Relaxed surfaces of WNb3Se8 (P63/mmc)

Miller indices refer to the conventional cell with roughly a = 6.8 Å, c = 12.8 Å. A slab's termination, or an adsorbate's site, needn't be the most stable one. Unless it was free, the lattice is the bulk crystal's, which may come from another functional.

A (0001) slab (6 Nb, 16 Se and 2 W atoms), relaxed in r2SCAN+rVV10:
24
Lattice="6.8546 0 0 -3.4273 5.9362 0 0 0 24.657" pbc="T T F"
Se 3.427 1.979 7.387
Se 0 1.957 7.508
Se -1.733 4.958 7.508
Se 1.733 4.958 7.508
W 0 0 9.148
Nb 3.427 0.091 9.145
Nb 1.793 2.923 9.145
Nb 5.062 2.923 9.145
Se 0 1.958 10.768
Se -1.731 4.957 10.768
Se 1.731 4.957 10.768
Se 3.427 1.979 10.888
Se 0 3.957 13.769
Se 1.696 0.979 13.889
Se 5.159 0.979 13.889
Se 3.427 3.978 13.889
W 0 0 15.509
Nb -1.635 3.014 15.512
Nb 1.635 3.014 15.512
Nb 0 5.845 15.512
Se 1.695 0.978 17.149
Se 5.16 0.978 17.149
Se 3.427 3.98 17.149
Se 0 3.957 17.27
